Relaxed crystal structures

Tl3FeF6 (Fm-3m), relaxed in r2SCAN+U:
{"group": "Fm-3m", "cell": {"a": 9.053}, "sites": [["Tl", "4a", 0, 0, 0], ["Tl", "8c", 0.25, 0.25, 0.25], ["Fe", "4b", 0.5, 0.5, 0.5], ["F", "24e", 0.2861, 0, 0]]}

KFeF3 (Cmmm), relaxed in r2SCAN+U:
{"group": "Cmmm", "cell": {"a": 5.672, "b": 5.901, "c": 4.172}, "sites": [["K", "2a", 0, 0, 0], ["Fe", "2c", 0.5, 0, 0.5], ["F", "2b", 0.5, 0, 0], ["F", "4f", 0.25, 0.25, 0.5]]}

Li3FeF6 (R3), relaxed in r2SCAN+U:
{"group": "R3", "cell": {"a": 4.994, "c": 13.643}, "sites": [["Fe", "3a", 0, 0, 0], ["Li", "3a", 0, 0, 0.3001], ["Li", "3a", 0, 0, 0.5077], ["Li", "3a", 0, 0, 0.7961], ["F", "9b", 0.0251, 0.3442, 0.071], ["F", "9b", 0.3044, 0.3022, 0.9084]]}

Na3FeF6 (R3), relaxed in r2SCAN+U:
{"group": "R3", "cell": {"a": 5.554, "c": 14.412}, "sites": [["Fe", "3a", 0, 0, 0], ["Na", "3a", 0, 0, 0.2939], ["Na", "3a", 0, 0, 0.507], ["Na", "3a", 0, 0, 0.7878], ["F", "9b", 0.0475, 0.3176, 0.0707], ["F", "9b", 0.2887, 0.2618, 0.9158]]}

NaLi2FeF6 (R3), relaxed in r2SCAN+U:
{"group": "R3", "cell": {"a": 5.16, "c": 14.137}, "sites": [["Fe", "3a", 0, 0, 0], ["Li", "3a", 0, 0, 0.3006], ["Na", "3a", 0, 0, 0.5104], ["Li", "3a", 0, 0, 0.7954], ["F", "9b", 0.0051, 0.3284, 0.0677], ["F", "9b", 0.27, 0.3072, 0.9111]]}

Li2CuFeF6 (P1), relaxed in r2SCAN+U:
{"group": "P1", "cell": {"a": 5.027, "b": 5.082, "c": 5.387, "alpha": 116.52, "beta": 90.24, "gamma": 117.57}, "sites": [["Li", "1a", 0, 0, 0], ["Li", "1a", 0.4969, 0.9893, 0.502], ["Cu", "1a", 0.2066, 0.4179, 0.6187], ["Fe", "1a", 0.708, 0.4223, 0.1231], ["F", "1a", 0.1197, 0.5434, 0.348], ["F", "1a", 0.2936, 0.2334, 0.8304], ["F", "1a", 0.411, 0.224, 0.3429], ["F", "1a", 0.6366, 0.9597, 0.8367], ["F", "1a", 0.7761, 0.8872, 0.3016], ["F", "1a", 0.9419, 0.5529, 0.8296]]}

Li2AgFeF6 (R3), relaxed in r2SCAN+U:
{"group": "R3", "cell": {"a": 5.269, "c": 14.319}, "sites": [["Fe", "3a", 0, 0, 0], ["Li", "3a", 0, 0, 0.3044], ["Ag", "3a", 0, 0, 0.5227], ["Li", "3a", 0, 0, 0.7942], ["F", "9b", -0.011, 0.3166, 0.0645], ["F", "9b", 0.24, 0.3116, 0.9104]]}

Li2TlFeF6 (R-3), relaxed in r2SCAN+U:
{"group": "R-3", "cell": {"a": 5.591, "c": 29.667}, "sites": [["Li", "6c", 0, 0, 0.0985], ["Li", "6c", 0, 0, 0.3787], ["Tl", "6c", 0, 0, 0.2273], ["Fe", "3a", 0, 0, 0], ["Fe", "3b", 0, 0, 0.5], ["F", "18f", 0.0079, 0.4865, 0.2045], ["F", "18f", 0.0317, 0.4249, 0.7063]]}

RbLi2FeF6 (R-3), relaxed in r2SCAN+U:
{"group": "R-3", "cell": {"a": 5.63, "c": 14.769}, "sites": [["Rb", "3a", 0, 0, 0], ["Li", "6c", 0, 0, 0.2841], ["Fe", "3b", 0, 0, 0.5], ["F", "18f", 0.0207, 0.4573, 0.088]]}

LaFeF6 (P3), relaxed in r2SCAN+U:
{"group": "P3", "cell": {"a": 5.484, "c": 4.261}, "sites": [["Fe", "1a", 0, 0, 0], ["La", "1c", "2/3", "1/3", 0.6533], ["F", "3d", 0.3585, 0.2531, 0.1867], ["F", "3d", 0.228, -0.0847, 0.7148]]}

NaSrFeF6 (P3), relaxed in r2SCAN+U:
{"group": "P3", "cell": {"a": 5.567, "c": 4.427}, "sites": [["Fe", "1a", 0, 0, 0], ["Sr", "1c", "2/3", "1/3", 0.6366], ["Na", "1b", "1/3", "2/3", 0.1157], ["F", "3d", 0.3373, 0.2586, 0.2124], ["F", "3d", 0.2338, -0.089, 0.753]]}

Li2AgFeF6 (R3), relaxed in r2SCANh:
{"group": "R3", "cell": {"a": 5.255, "c": 14.29}, "sites": [["Fe", "3a", 0, 0, 0], ["Li", "3a", 0, 0, 0.3044], ["Ag", "3a", 0, 0, 0.523], ["Li", "3a", 0, 0, 0.7948], ["F", "9b", -0.0117, 0.3152, 0.0643], ["F", "9b", 0.2386, 0.3111, 0.9105]]}

Li3FeF6 (R3), relaxed in r2SCANh:
{"group": "R3", "cell": {"a": 4.979, "c": 13.602}, "sites": [["Fe", "3a", 0, 0, 0], ["Li", "3a", 0, 0, 0.2999], ["Li", "3a", 0, 0, 0.5079], ["Li", "3a", 0, 0, 0.7964], ["F", "9b", 0.025, 0.3434, 0.0708], ["F", "9b", 0.3039, 0.3015, 0.9084]]}
